Relaxed structures from a DFT study of CH2CHI adsorbed on Rh(111)

They can include metastable forms and reference structures, such as a clean host or a free molecule. Learned potentials proposed many of the starting structures, and made any amorphous part.

A slab (C2H3IRh64), relaxed in rev-vdW-DF2 with the first 32 atoms held:
70
Lattice="10.7803 0 0 -5.3901 9.336 0 0 0 22.5" pbc="T T F"
Rh 0 1.556 6
Rh 2.695 1.556 6
Rh 5.39 1.556 6
Rh 8.085 1.556 6
Rh -1.347 3.89 6
Rh 1.347 3.89 6
Rh 4.043 3.89 6
Rh 6.738 3.89 6
Rh -2.695 6.224 6
Rh 0 6.224 6
Rh 2.695 6.224 6
Rh 5.39 6.224 6
Rh -4.043 8.558 6
Rh -1.348 8.558 6
Rh 1.348 8.558 6
Rh 4.043 8.558 6
Rh 1.347 0.778 8.2
Rh 4.043 0.778 8.2
Rh 6.738 0.778 8.2
Rh 9.433 0.778 8.2
Rh 0 3.112 8.2
Rh 2.695 3.112 8.2
Rh 5.39 3.112 8.2
Rh 8.085 3.112 8.2
Rh -1.347 5.446 8.2
Rh 1.347 5.446 8.2
Rh 4.043 5.446 8.2
Rh 6.738 5.446 8.2
Rh -2.695 7.78 8.2
Rh 0 7.78 8.2
Rh 2.695 7.78 8.2
Rh 5.39 7.78 8.2
Rh 2.691 0.002 10.358
Rh 1.34 2.339 10.359
Rh 4.047 2.331 10.365
Rh 6.733 2.332 10.36
Rh 9.417 2.329 10.374
Rh -0.003 4.679 10.364
Rh 2.688 4.682 10.374
Rh 5.383 4.676 10.363
Rh 8.078 4.67 10.361
Rh -1.348 7.005 10.36
Rh 1.347 7.026 10.406
Rh 4.032 7.008 10.37
Rh 6.727 7.004 10.363
Rh 0.004 9.332 10.372
Rh 2.687 9.332 10.379
Rh 5.375 9.335 10.374
Rh 0.004 1.569 12.526
Rh 2.68 1.56 12.526
Rh 5.356 1.577 12.53
Rh 8.096 1.597 12.526
Rh -1.353 3.893 12.53
Rh 1.334 3.886 12.527
Rh 4.04 3.871 12.524
Rh 6.731 3.903 12.527
Rh -2.705 6.224 12.528
Rh -0.042 6.208 12.528
Rh -4.029 8.569 12.525
Rh -1.379 8.554 12.521
Rh 2.693 6.189 12.564
Rh 5.418 6.207 12.559
Rh 4.071 8.569 12.564
Rh 1.306 8.574 12.742
C 6.784 0.345 14.65
C 1.455 8.266 14.718
H 7.699 0.94 14.793
I 3.537 7.298 14.826
H 5.873 0.846 15.005
H 0.764 7.604 15.247

A slab (C2H3IRh64), relaxed in rev-vdW-DF2 with the first 32 atoms held:
70
Lattice="10.7803 0 0 -5.3901 9.336 0 0 0 22.5" pbc="T T F"
Rh 0 1.556 6
Rh 2.695 1.556 6
Rh 5.39 1.556 6
Rh 8.085 1.556 6
Rh -1.347 3.89 6
Rh 1.347 3.89 6
Rh 4.043 3.89 6
Rh 6.738 3.89 6
Rh -2.695 6.224 6
Rh 0 6.224 6
Rh 2.695 6.224 6
Rh 5.39 6.224 6
Rh -4.043 8.558 6
Rh -1.348 8.558 6
Rh 1.348 8.558 6
Rh 4.043 8.558 6
Rh 1.347 0.778 8.2
Rh 4.043 0.778 8.2
Rh 6.738 0.778 8.2
Rh 9.433 0.778 8.2
Rh 0 3.112 8.2
Rh 2.695 3.112 8.2
Rh 5.39 3.112 8.2
Rh 8.085 3.112 8.2
Rh -1.347 5.446 8.2
Rh 1.347 5.446 8.2
Rh 4.043 5.446 8.2
Rh 6.738 5.446 8.2
Rh -2.695 7.78 8.2
Rh 0 7.78 8.2
Rh 2.695 7.78 8.2
Rh 5.39 7.78 8.2
Rh 2.693 0.002 10.36
Rh 5.369 0 10.391
Rh 8.078 0.004 10.363
Rh 1.345 2.337 10.357
Rh 4.038 2.346 10.373
Rh 6.73 2.345 10.374
Rh 9.424 2.337 10.354
Rh -0.008 4.676 10.362
Rh 2.701 4.669 10.371
Rh 5.39 4.676 10.37
Rh 8.076 4.666 10.372
Rh -1.368 7.001 10.359
Rh 1.345 7.002 10.358
Rh 4.052 7.003 10.373
Rh 6.736 6.998 10.386
Rh -5.378 9.329 10.381
Rh 5.388 1.538 12.521
Rh -0.022 1.583 12.525
Rh 2.676 1.596 12.518
Rh 8.086 1.556 12.526
Rh -1.338 3.888 12.522
Rh 1.329 3.896 12.521
Rh 0.029 6.214 12.526
Rh 2.665 6.256 12.521
Rh 1.347 8.569 12.527
Rh 4.022 8.582 12.529
Rh 4.005 3.887 12.577
Rh 6.774 3.886 12.583
Rh -2.67 6.217 12.605
Rh 5.365 6.263 12.577
Rh -4.084 8.615 12.571
Rh -1.347 8.584 12.666
C -1.932 7.215 14.174
H -3.763 8.433 14.43
C -2.61 8.441 14.428
I 5.392 4.662 14.717
H -1.187 6.81 14.874
H -2.285 9.146 15.204

A slab (C2H3IRh64), relaxed in rev-vdW-DF2 with the first 32 atoms held:
70
Lattice="10.7803 0 0 -5.3901 9.336 0 0 0 22.5" pbc="T T F"
Rh 0 1.556 6
Rh 2.695 1.556 6
Rh 5.39 1.556 6
Rh 8.085 1.556 6
Rh -1.347 3.89 6
Rh 1.347 3.89 6
Rh 4.043 3.89 6
Rh 6.738 3.89 6
Rh -2.695 6.224 6
Rh 0 6.224 6
Rh 2.695 6.224 6
Rh 5.39 6.224 6
Rh -4.043 8.558 6
Rh -1.348 8.558 6
Rh 1.348 8.558 6
Rh 4.043 8.558 6
Rh 1.347 0.778 8.2
Rh 4.043 0.778 8.2
Rh 6.738 0.778 8.2
Rh 9.433 0.778 8.2
Rh 0 3.112 8.2
Rh 2.695 3.112 8.2
Rh 5.39 3.112 8.2
Rh 8.085 3.112 8.2
Rh -1.347 5.446 8.2
Rh 1.347 5.446 8.2
Rh 4.043 5.446 8.2
Rh 6.738 5.446 8.2
Rh -2.695 7.78 8.2
Rh 0 7.78 8.2
Rh 2.695 7.78 8.2
Rh 5.39 7.78 8.2
Rh 2.695 0.005 10.361
Rh 5.39 0.009 10.379
Rh 8.075 0.006 10.37
Rh 10.77 0.002 10.363
Rh 1.353 2.332 10.365
Rh 4.049 2.332 10.372
Rh 6.717 2.322 10.407
Rh 9.418 2.333 10.374
Rh -0.008 4.672 10.359
Rh 2.692 4.67 10.358
Rh 5.388 4.667 10.36
Rh 8.074 4.665 10.364
Rh -1.351 7.018 10.374
Rh 1.342 7.015 10.374
Rh 4.036 7.01 10.363
Rh 6.732 7.007 10.361
Rh 0.016 1.568 12.524
Rh 2.66 1.575 12.53
Rh -1.35 3.903 12.527
Rh 1.337 3.9 12.526
Rh 4.031 3.919 12.521
Rh 6.731 3.934 12.528
Rh -2.7 6.227 12.53
Rh -0.009 6.214 12.526
Rh 2.693 6.206 12.525
Rh 5.386 6.232 12.528
Rh -1.377 8.528 12.526
Rh -4.057 8.557 12.527
Rh 8.116 1.575 12.563
Rh 1.353 8.528 12.563
Rh 4.072 8.542 12.56
Rh 5.357 1.583 12.744
C 4.451 0.957 14.652
C 5.707 1.611 14.719
I 7.582 0.288 14.824
H -1 9.202 14.797
H 3.562 1.496 15.008
H 5.937 2.54 15.246

A slab (C2H3IRh64), relaxed in rev-vdW-DF2 with the first 32 atoms held:
70
Lattice="10.7803 0 0 -5.3901 9.336 0 0 0 22.5" pbc="T T F"
Rh 0 1.556 6
Rh 2.695 1.556 6
Rh 5.39 1.556 6
Rh 8.085 1.556 6
Rh -1.347 3.89 6
Rh 1.347 3.89 6
Rh 4.043 3.89 6
Rh 6.738 3.89 6
Rh -2.695 6.224 6
Rh 0 6.224 6
Rh 2.695 6.224 6
Rh 5.39 6.224 6
Rh -4.043 8.558 6
Rh -1.348 8.558 6
Rh 1.348 8.558 6
Rh 4.043 8.558 6
Rh 1.347 0.778 8.2
Rh 4.043 0.778 8.2
Rh 6.738 0.778 8.2
Rh 9.433 0.778 8.2
Rh 0 3.112 8.2
Rh 2.695 3.112 8.2
Rh 5.39 3.112 8.2
Rh 8.085 3.112 8.2
Rh -1.347 5.446 8.2
Rh 1.347 5.446 8.2
Rh 4.043 5.446 8.2
Rh 6.738 5.446 8.2
Rh -2.695 7.78 8.2
Rh 0 7.78 8.2
Rh 2.695 7.78 8.2
Rh 5.39 7.78 8.2
Rh 2.682 0.006 10.372
Rh 5.385 0 10.374
Rh 8.088 0.007 10.38
Rh 10.775 0.002 10.389
Rh 1.348 2.33 10.372
Rh 4.026 2.333 10.382
Rh 6.724 2.334 10.353
Rh 9.434 2.32 10.368
Rh -0.006 4.666 10.364
Rh 2.691 4.67 10.364
Rh 5.379 4.672 10.363
Rh 8.082 4.672 10.361
Rh -1.354 7.017 10.37
Rh 1.347 7.01 10.36
Rh 4.037 7.009 10.365
Rh 6.726 7.018 10.374
Rh 5.424 1.573 12.52
Rh -1.361 3.937 12.524
Rh 1.332 3.909 12.528
Rh 4.037 3.902 12.531
Rh 6.728 3.897 12.521
Rh -2.703 6.202 12.515
Rh 0.007 6.223 12.527
Rh 2.687 6.223 12.524
Rh 5.373 6.216 12.526
Rh 1.329 8.551 12.529
Rh -0.054 1.585 12.639
Rh 2.666 1.603 12.576
Rh 8.077 1.58 12.638
Rh -4.066 8.533 12.579
Rh -1.322 8.545 12.579
Rh 4.022 8.528 12.618
C 9.394 1.316 14.173
C 3.967 9.246 14.585
I 2.723 0.02 14.72
H 9.402 2.139 14.912
H 3.037 8.909 15.074
H 4.856 8.871 15.116
